Relaxed structures: In0.0625Al0.9375N/Al0.0625Ga0.9375N on Al0.0625Ga0.9375N(0001)

Each layer is strained to the substrate's lattice, and an alloy is one quasirandom cell.

A superlattice of the two layers (Al24Ga22In2N48), relaxed in r2SCAN:
96
Lattice="6.354 0 0 -3.177 5.5027 0 0 0 30.4412" pbc="T T T"
N 1.715 0.844 0.596
N 4.638 0.844 0.596
N 0 3.816 0.596
N 3.177 3.669 0.686
In -0.001 1.835 1.248
Al 3.176 1.821 1.234
Al -1.577 4.593 1.234
Al 1.577 4.592 1.234
N 3.177 1.828 3.149
N -1.583 4.589 3.149
N 1.582 4.589 3.15
N 0 1.834 3.368
Al 3.177 3.668 3.719
Al 1.605 0.907 3.784
Al 4.748 0.907 3.784
Al 0 3.688 3.784
N 3.177 3.668 5.616
N 1.601 0.91 5.669
N 4.753 0.91 5.669
N 0 3.683 5.669
Al 0 1.834 6.211
Al 3.177 1.844 6.221
Al -1.597 4.581 6.221
Al 1.597 4.581 6.221
N 0 1.834 8.124
N 3.177 1.85 8.1
N -1.602 4.578 8.1
N 1.602 4.578 8.1
Al 1.608 0.906 8.658
Al 4.746 0.906 8.658
Al 0 3.691 8.658
Al 3.177 3.668 8.703
N 1.717 0.843 10.532
N 4.637 0.843 10.532
N 0 3.817 10.532
N 3.177 3.668 10.617
In 0 1.834 11.188
Al 3.177 1.819 11.18
Al -1.575 4.593 11.18
Al 1.575 4.593 11.18
N 3.177 1.827 13.096
N -1.582 4.589 13.096
N 1.583 4.589 13.096
N 0 1.834 13.303
Al 1.604 0.908 13.726
Al 4.751 0.908 13.726
Al 0 3.686 13.726
Al 3.177 3.668 13.66
N 1.568 0.929 15.612
N 4.787 0.929 15.612
N 0 3.644 15.612
N 3.177 3.668 15.557
Al 0 1.834 16.19
Ga 3.177 1.839 16.226
Ga -1.592 4.583 16.226
Ga 1.593 4.583 16.226
N 0 1.834 18.1
N 3.177 1.839 18.176
N -1.592 4.583 18.177
N 1.592 4.583 18.176
Ga 1.579 0.923 18.78
Ga 4.775 0.922 18.78
Ga 0 3.658 18.78
Ga 3.177 3.669 18.806
N 1.586 0.919 20.739
N 4.769 0.919 20.739
N 0 3.665 20.739
N 3.177 3.668 20.759
Ga 0 1.834 21.372
Ga 3.177 1.83 21.371
Ga -1.584 4.588 21.371
Ga 1.585 4.588 21.371
N 0 1.834 23.324
N 3.177 1.829 23.331
N -1.583 4.588 23.331
N 1.584 4.588 23.331
Ga 3.177 3.668 23.939
Ga 1.584 0.92 23.964
Ga 4.77 0.92 23.964
Ga 0 3.664 23.964
N 1.551 0.939 25.929
N 4.803 0.939 25.929
N 0 3.625 25.929
N 3.177 3.668 25.887
Al 0 1.834 26.543
Ga 3.177 1.839 26.521
Ga -1.593 4.583 26.521
Ga 1.593 4.583 26.521
N 0 1.834 28.459
N 3.177 1.846 28.472
N -1.599 4.58 28.472
N 1.599 4.58 28.472
Ga 1.603 0.909 29.09
Ga 4.751 0.909 29.09
Ga 0 3.685 29.09
Ga 3.177 3.669 29.135

A superlattice of the two layers (Al24Ga23InN48), relaxed in r2SCAN:
96
Lattice="6.354 0 0 -3.177 5.5027 0 0 0 30.4412" pbc="T T T"
N 0 1.834 0.684
N 3.177 1.832 0.681
N -1.587 4.587 0.681
N 1.587 4.587 0.681
Al 1.588 0.918 1.242
Al 4.766 0.918 1.242
Al 0 3.667 1.242
Al 3.177 3.668 1.231
N 1.586 0.918 3.137
N 4.768 0.918 3.137
N 0 3.666 3.137
N 3.177 3.668 3.118
Al 0 1.834 3.718
Al 3.177 1.841 3.695
Al -1.594 4.582 3.695
Al 1.594 4.582 3.695
N 0 1.834 5.626
N 3.177 1.845 5.582
N -1.598 4.58 5.582
N 1.598 4.58 5.582
Al 1.61 0.904 6.154
Al 4.744 0.904 6.154
Al 0 3.694 6.154
Al 3.177 3.668 6.182
N 1.717 0.843 8.031
N 4.637 0.843 8.031
N 0 3.816 8.031
N 3.177 3.668 8.103
In 0 1.834 8.693
Al 3.177 1.822 8.678
Al -1.578 4.592 8.678
Al 1.577 4.592 8.678
N 3.177 1.83 10.598
N -1.585 4.588 10.598
N 1.585 4.588 10.598
N 0 1.834 10.817
Al 1.607 0.906 11.233
Al 4.747 0.906 11.233
Al 0 3.69 11.233
Al 3.177 3.668 11.178
N 1.604 0.908 13.12
N 4.75 0.908 13.12
N 0 3.686 13.12
N 3.177 3.668 13.086
Al 0 1.834 13.65
Al 3.177 1.837 13.684
Al -1.591 4.584 13.684
Al 1.591 4.584 13.684
N 0 1.834 15.553
N 3.177 1.839 15.573
N -1.592 4.583 15.573
N 1.592 4.583 15.573
Ga 1.586 0.919 16.206
Ga 4.768 0.919 16.206
Ga 0 3.666 16.206
Ga 3.177 3.669 16.223
N 1.588 0.917 18.169
N 4.766 0.917 18.169
N 0 3.668 18.169
N 3.177 3.669 18.182
Ga 0 1.834 18.801
Ga 3.177 1.831 18.805
Ga -1.586 4.587 18.805
Ga 1.586 4.587 18.805
N 0 1.834 20.76
N 3.177 1.831 20.769
N -1.585 4.587 20.769
N 1.586 4.587 20.769
Ga 1.585 0.919 21.403
Ga 4.769 0.919 21.403
Ga 0 3.665 21.403
Ga 3.177 3.669 21.391
N 3.177 3.669 23.348
N 1.553 0.938 23.371
N 4.801 0.938 23.371
N 0 3.627 23.371
Al 0 1.834 23.976
Ga 3.177 1.833 23.977
Ga -1.587 4.586 23.977
Ga 1.587 4.586 23.977
N 0 1.834 25.88
N 3.177 1.834 25.937
N -1.588 4.586 25.937
N 1.588 4.586 25.937
Ga 1.582 0.921 26.554
Ga 4.772 0.921 26.554
Ga 0 3.661 26.554
Ga 3.177 3.669 26.565
N 1.586 0.919 28.518
N 4.768 0.919 28.518
N 0 3.665 28.518
N 3.177 3.668 28.525
Ga 0 1.834 29.159
Ga 3.177 1.832 29.153
Ga -1.587 4.587 29.153
Ga 1.587 4.587 29.153
